Relaxed point defects in Si2AlTe (P-3m1)

Each is one defect in a periodic cell, named by the atoms that it adds and removes. Nearby atoms may have rearranged, and its site needn't be the most stable one. Unless it was free, the lattice is the bulk crystal's, which may come from another functional.

Te in place of one Si atom (Al32Si63Te33, charge +2), relaxed in r2SCAN+rVV10:
128
Lattice="0 0 14.9569 15.7884 0 0 7.8942 13.6731 0" pbc="T T T"
Si 2.217 3.551 1.122
Si 13.575 3.55 1.119
Si 7.893 13.408 1.117
Si 7.896 0.003 1.186
Si 5.953 3.435 1.185
Si 9.84 3.434 1.184
Si 7.897 6.841 1.203
Si 3.975 6.86 1.186
Si 11.817 6.859 1.185
Si 15.79 6.857 1.176
Si 5.919 10.228 1.186
Si 9.874 10.23 1.186
Si 13.815 10.255 1.187
Si 17.763 10.253 1.185
Si 11.866 13.662 1.173
Si 19.711 13.661 1.173
Si 11.846 9.121 1.947
Si 15.787 9.128 1.946
Si 19.731 9.124 1.949
Si 13.829 12.527 1.948
Si 17.747 12.525 1.947
Si 4.016 2.254 1.96
Si 7.894 2.274 1.95
Si 11.774 2.253 1.96
Te 15.79 2.288 1.985
Si 5.925 5.704 1.952
Si 9.864 5.702 1.951
Si 13.8 5.764 1.955
Si 17.778 5.765 1.957
Si 7.896 9.117 1.95
Si 9.92 12.497 1.956
Si 21.653 12.496 1.956
Al 3.991 2.309 4.395
Al 7.896 2.296 4.382
Al 11.802 2.313 4.394
Al 5.94 5.715 4.385
Al 9.854 5.718 4.385
Al 13.779 5.727 4.39
Al 17.808 5.727 4.393
Al 7.897 9.11 4.384
Al 11.838 9.121 4.38
Al 15.794 9.124 4.378
Al 19.745 9.122 4.381
Al 9.87 12.496 4.391
Al 13.822 12.539 4.38
Al 17.76 12.54 4.379
Al 21.709 12.496 4.391
Al 15.792 2.289 4.674
Te 2.035 1.113 5.717
Te 5.933 1.144 5.709
Te 9.858 1.145 5.707
Te 13.755 1.114 5.713
Te 3.963 4.571 5.715
Te 7.897 4.564 5.712
Te 11.831 4.576 5.714
Te 15.792 4.635 5.717
Te 5.92 7.988 5.708
Te 9.872 7.99 5.709
Te 13.814 7.993 5.704
Te 17.769 7.993 5.707
Te 7.894 11.393 5.715
Te 11.851 11.395 5.707
Te 15.791 11.398 5.702
Te 19.728 11.396 5.708
Te 3.951 2.274 9.303
Te 7.892 2.276 9.292
Te 11.837 2.273 9.303
Te 15.789 2.272 9.301
Te 5.92 5.69 9.292
Te 9.865 5.688 9.293
Te 13.813 5.692 9.307
Te 17.761 5.691 9.307
Te 7.893 9.11 9.292
Te 11.838 9.105 9.292
Te 15.79 9.106 9.287
Te 19.74 9.108 9.29
Te 9.868 12.523 9.307
Te 13.811 12.523 9.293
Te 17.757 12.526 9.291
Te 21.706 12.522 9.305
Al 1.977 1.131 10.607
Al 5.926 1.126 10.609
Al 9.857 1.128 10.609
Al 13.81 1.13 10.605
Al 3.951 4.554 10.608
Al 7.89 4.551 10.611
Al 11.833 4.553 10.608
Al 15.786 4.551 10.61
Al 5.92 7.969 10.61
Al 9.865 7.968 10.609
Al 13.815 7.979 10.61
Al 17.763 7.979 10.609
Al 7.891 11.381 10.609
Al 11.846 11.379 10.613
Al 15.785 11.383 10.61
Al 19.722 11.382 10.61
Si 1.992 1.128 13.048
Si 5.929 1.14 13.043
Si 9.86 1.14 13.042
Si 13.795 1.128 13.046
Si 3.965 4.566 13.047
Si 7.893 4.564 13.044
Si 11.823 4.565 13.047
Si 5.926 7.973 13.044
Si 9.862 7.972 13.044
Si 13.811 7.978 13.044
Si 17.768 7.978 13.044
Si 7.894 11.374 13.049
Si 11.844 11.385 13.047
Si 15.787 11.392 13.045
Si 19.731 11.385 13.044
Si 15.79 4.573 13.051
Si 15.786 0.001 13.745
Si 1.975 3.416 13.749
Si 13.813 3.415 13.748
Si 5.927 3.414 13.791
Si 9.856 3.414 13.79
Si 7.892 6.837 13.806
Si 11.838 6.843 13.791
Si 19.737 6.844 13.792
Si 15.788 6.851 13.784
Si 9.872 10.248 13.792
Si 13.816 10.253 13.793
Si 17.757 10.253 13.791
Si 21.7 10.25 13.792
Si 11.857 13.663 13.782
Si 15.787 13.668 13.792
Si 19.716 13.662 13.782

Al in place of one Si atom (Al33Si63Te32, charge -1), relaxed in r2SCAN+rVV10:
128
Lattice="0 0 14.9569 15.7884 0 0 7.8942 13.6731 0" pbc="T T T"
Si 7.894 -0.001 1.184
Al 15.789 0.005 1.206
Si 5.915 3.415 1.179
Si 9.873 3.417 1.179
Si 13.819 3.445 1.185
Si 17.758 3.442 1.186
Si 7.893 6.842 1.18
Si 11.842 6.84 1.182
Si 15.788 6.841 1.181
Si 19.733 6.84 1.183
Si 9.887 10.248 1.186
Si 13.814 10.257 1.18
Si 17.761 10.259 1.181
Si 21.687 10.25 1.185
Si 11.855 13.659 1.187
Si 19.722 13.663 1.186
Si 3.938 2.275 1.919
Si 7.893 2.281 1.92
Si 11.849 2.279 1.918
Si 15.787 2.354 1.943
Si 5.919 5.696 1.92
Si 9.865 5.698 1.92
Si 13.805 5.708 1.923
Si 17.769 5.706 1.922
Si 7.891 9.124 1.917
Si 11.841 9.106 1.923
Si 15.787 9.119 1.922
Si 19.731 9.108 1.923
Si 9.927 12.497 1.945
Si 13.823 12.539 1.922
Si 17.754 12.54 1.921
Si 21.647 12.499 1.944
Al 3.94 2.281 4.349
Al 7.893 2.279 4.349
Al 11.848 2.283 4.348
Al 5.917 5.701 4.35
Al 9.867 5.701 4.35
Al 7.891 9.127 4.348
Al 15.787 2.327 4.353
Al 13.826 5.7 4.359
Al 17.746 5.7 4.358
Al 11.844 9.132 4.359
Al 15.785 9.122 4.353
Al 19.728 9.132 4.359
Al 9.903 12.514 4.355
Al 13.805 12.527 4.357
Al 17.771 12.528 4.357
Al 21.671 12.516 4.355
Te 1.967 1.141 5.659
Te 5.918 1.141 5.666
Te 9.868 1.143 5.665
Te 13.819 1.143 5.66
Te 3.943 4.565 5.668
Te 7.892 4.559 5.668
Te 11.841 4.565 5.669
Te 15.786 4.586 5.724
Te 5.916 7.98 5.666
Te 9.866 7.981 5.666
Te 13.814 7.981 5.673
Te 17.756 7.982 5.672
Te 7.892 11.403 5.663
Te 11.862 11.386 5.724
Te 15.787 11.399 5.673
Te 19.713 11.387 5.724
Te 3.964 2.286 9.247
Te 11.826 2.287 9.247
Te 7.894 9.097 9.25
Te 7.895 2.274 9.288
Te 15.791 2.274 9.283
Te 5.922 5.697 9.287
Te 9.869 5.695 9.287
Te 13.818 5.697 9.292
Te 17.765 5.698 9.293
Te 11.844 9.111 9.292
Te 15.79 9.115 9.289
Te 19.736 9.114 9.29
Te 9.866 12.535 9.286
Te 13.816 12.531 9.293
Te 17.762 12.531 9.291
Te 21.712 12.536 9.289
Al 5.913 1.142 10.605
Al 9.876 1.143 10.604
Al 2 1.153 10.591
Al 13.792 1.156 10.591
Al 3.951 4.547 10.604
Al 11.842 4.548 10.603
Al 15.791 4.549 10.609
Al 7.895 4.555 10.607
Al 5.929 7.978 10.604
Al 9.86 7.976 10.603
Al 13.817 7.974 10.612
Al 17.763 7.976 10.611
Al 7.895 11.367 10.592
Al 11.835 11.394 10.609
Al 15.789 11.394 10.612
Al 19.741 11.396 10.61
Si 1.978 1.143 13.011
Si 5.915 1.138 13.039
Si 9.875 1.138 13.038
Si 13.812 1.142 13.011
Si 3.944 4.555 13.037
Si 7.895 4.557 13.04
Si 11.845 4.556 13.037
Si 15.789 4.556 13.039
Si 5.923 7.981 13.037
Si 9.867 7.981 13.037
Si 13.817 7.978 13.041
Si 17.762 7.978 13.041
Si 7.896 11.391 13.012
Si 11.839 11.396 13.039
Si 15.79 11.394 13.042
Si 19.74 11.396 13.039
Si 0 0 13.727
Si 3.939 0.001 13.788
Si 7.894 0.001 13.782
Si 11.849 0.002 13.788
Si 1.971 3.413 13.787
Si 5.918 3.417 13.783
Si 9.869 3.417 13.783
Si 13.815 3.413 13.786
Si 3.948 6.836 13.782
Si 7.894 6.837 13.783
Si 11.84 6.837 13.781
Si 15.789 6.835 13.785
Si 5.926 10.259 13.786
Si 9.863 10.258 13.788
Si 13.812 10.257 13.785
Si 17.765 10.257 13.785
